Relaxed structures: Pd2Al with Au on 6 of 16 Pd sites and Sb on 2 of 8 Al sites

The cell and atoms relaxed within their starting symmetry. The learned potential PET-MAD chose the sites of any additives.

The crystal (Al6Au6Pd10Sb2), relaxed in r2SCAN:
24
Lattice="7.3318 0.1248 0.061 -1.9336 6.5411 0.0431 -2.6253 -3.2593 7.9002" pbc="T T T"
Au 6.355 2.145 0.603
Pd 2.137 5.186 0.588
Al 1.909 -0.093 0.77
Al 4.198 3.467 0.955
Au 1.798 2.452 1.446
Au 6.627 -0.503 1.656
Pd -0.233 4.307 2.266
Pd 4.204 1.046 2.383
Al -0.879 1.853 3.175
Sb 2.206 4.948 3.277
Au 1.307 0.374 3.366
Pd 4.622 3.743 3.486
Pd -1.325 -0.286 4.535
Pd 0.878 3.012 4.582
Sb 3.345 1.775 4.805
Al 0.873 -1.752 4.903
Pd 3.221 -0.872 5.655
Pd -1.572 2.335 5.779
Au 0.764 0.653 6.311
Au -1.696 -2.38 6.456
Al -1.773 0.149 7.079
Al 1.191 3.274 7.084
Pd 1.049 -1.913 7.443
Pd 3.335 1.541 7.466
